Relaxed crystal structures

Ni3Pt2Si2S9 (C2/m), relaxed in r2SCAN:
{"group": "C2/m", "cell": {"a": 19.043, "b": 3.463, "c": 20.772, "beta": 99.08}, "sites": [["Ni", "4i", 0.1192, 0, 0.0378], ["Ni", "4i", 0.4521, 0, 0.0354], ["Ni", "4i", 0.7857, 0, 0.0361], ["S", "4i", 0.234, 0, 0.0721], ["S", "4i", 0.5665, 0, 0.0728], ["S", "4i", 0.9, 0, 0.0704], ["Pt", "4i", 1.0162, 0, 0.4096], ["Pt", "4i", 0.0576, 0, 0.2556], ["Si", "4i", 0.6722, 0, 0.3789], ["Si", "4i", 0.4017, 0, 0.2853], ["S", "4i", 0.2394, 0, 0.4039], ["S", "4i", 0.8345, 0, 0.2602], ["S", "4i", 0.5948, 0, 0.4436], ["S", "4i", 0.4795, 0, 0.2212], ["S", "4i", 0.4341, 0, 0.3889], ["S", "4i", 0.6398, 0, 0.2752]]}
